Relaxed structures: AgSe2O5

One point defect at a time was put into AgSe2O5: O vacancy (site 5 of 5); Se vacancy (site 2 of 2); Cu interstitial. The perfect cell has 32 atoms. Its lattice was held, and the atoms relaxed.

A neutral O vacancy (site 5 of 5) in AgSe2O5 (P-1), 32-atom cell, spin-polarized, relaxed in rVV10:
31
Lattice="-6.19 -2.8221 -0.1542 3.4874 -2.8245 7.1383 -2.7079 5.6531 6.9872" pbc="T T T"
O -4.865 -1.403 0.819
Se -5.291 -0.391 2.114
O -5.921 -1.445 3.333
Ag -1.357 0.013 3.448
O -3.048 -1.269 3.454
O -6.238 1.36 4.411
O -0.045 -1.351 4.469
Se -3.635 -2.313 4.693
O -2.07 -3.151 5.247
O -2.088 2.281 5.229
Se -6.669 0.269 5.651
Se -0.469 -2.339 5.821
O -4.097 -1.272 5.978
O -4.037 4.055 5.996
O -7.166 1.308 6.926
O 1.886 -1.456 7.028
O -1.051 -1.252 6.987
Ag -2.678 5.551 6.991
Ag -2.893 0.193 7.096
Se -4.729 2.206 8.042
Se 1.252 -0.408 8.226
O -1.395 1.381 8.162
O -3.378 -2.369 8.674
O -3.455 3.256 8.762
O -5.321 1.412 9.444
Se -1.762 2.463 9.421
O 0.847 -1.419 9.551
Ag -4.039 0.036 10.526
O -2.366 1.411 10.644
O 0.509 1.483 10.616
Se -0.141 0.349 11.733

A neutral Se vacancy (site 2 of 2) in AgSe2O5 (P-1), 32-atom cell, spin-polarized, relaxed in rVV10:
31
Lattice="-6.19 -2.8221 -0.1542 3.4874 -2.8245 7.1383 -2.7079 5.6531 6.9872" pbc="T T T"
O -4.895 -1.391 0.861
O -5.825 -1.413 3.433
O -2.853 -1.28 3.377
Ag -1.183 0.008 3.498
O -6.227 1.472 4.371
Se -3.63 -2.293 4.535
O -0.009 -1.412 4.588
O -2.125 -3.221 5.241
O -2.052 2.433 5.179
Se -6.655 0.431 5.651
O -4.062 -1.31 5.849
Se -0.551 -2.45 5.863
O -4.322 1.418 6.899
O -7.255 1.483 6.868
Ag -2.765 -0.055 7.035
Ag -2.732 -5.562 7.077
O -1.067 -1.349 7.054
O 1.442 -2.215 8.008
O -1.465 1.387 7.982
Se -4.95 2.455 8.125
O -3.272 -2.295 8.732
O -3.382 3.29 8.726
O 1.288 -1.667 9.163
Se -1.871 -3.046 9.258
Se -1.826 2.401 9.296
O -5.36 1.415 9.416
Ag -4.057 -0.059 10.36
O -2.472 1.375 10.52
O 0.441 1.451 10.519
Se -0.131 0.477 11.804
O -0.49 1.542 13.1
